Relaxed crystal structures

Tl2HgS2 (P21/c), relaxed in r2SCAN:
{"group": "P2_1/c", "cell": {"a": 4.319, "b": 10.092, "c": 7.606, "beta": 116.05}, "sites": [["Hg", "2a", 0, 0, 0], ["Tl", "4e", 0.2968, 0.3676, 0.0799], ["S", "4e", 0.8667, 0.1751, 0.1556]]}

Tl2SnS2 (Fddd), relaxed in r2SCAN:
{"group": "Fddd", "origin": 1, "cell": {"a": 11.508, "b": 8.15, "c": 25.663}, "sites": [["Sn", "16f", 0, 0.2329, 0], ["Tl", "32h", -0.0132, 0.2611, 0.1681], ["S", "16g", 0, 0, 0.0693], ["S", "16g", 0, 0, 0.2423]]}

Tl2PdS2 (Pbam), relaxed in r2SCAN:
{"group": "Pbam", "cell": {"a": 6.089, "b": 11.125, "c": 3.543}, "sites": [["Tl", "4g", 0.0937, 0.3445, 0], ["Pd", "2a", 0, 0, 0], ["S", "4h", 0.1647, 0.1103, 0.5]]}

Tl2HgS2 (Pbca), relaxed in r2SCAN:
{"group": "Pbca", "cell": {"a": 6.876, "b": 8.475, "c": 10.794}, "sites": [["Hg", "4a", 0, 0, 0], ["Tl", "8c", 0.5155, 0.3903, 0.3262], ["S", "8c", 0.2713, 0.1535, 0.0509]]}

Tl2HgS2 (C2/m), relaxed in r2SCAN:
{"group": "C2/m", "cell": {"a": 14.231, "b": 5.332, "c": 4.33, "beta": 113.37}, "sites": [["Hg", "2a", 0, 0, 0], ["Tl", "4i", 0.3384, 0, 0.4571], ["S", "4i", 0.1445, 0, -0.128]]}
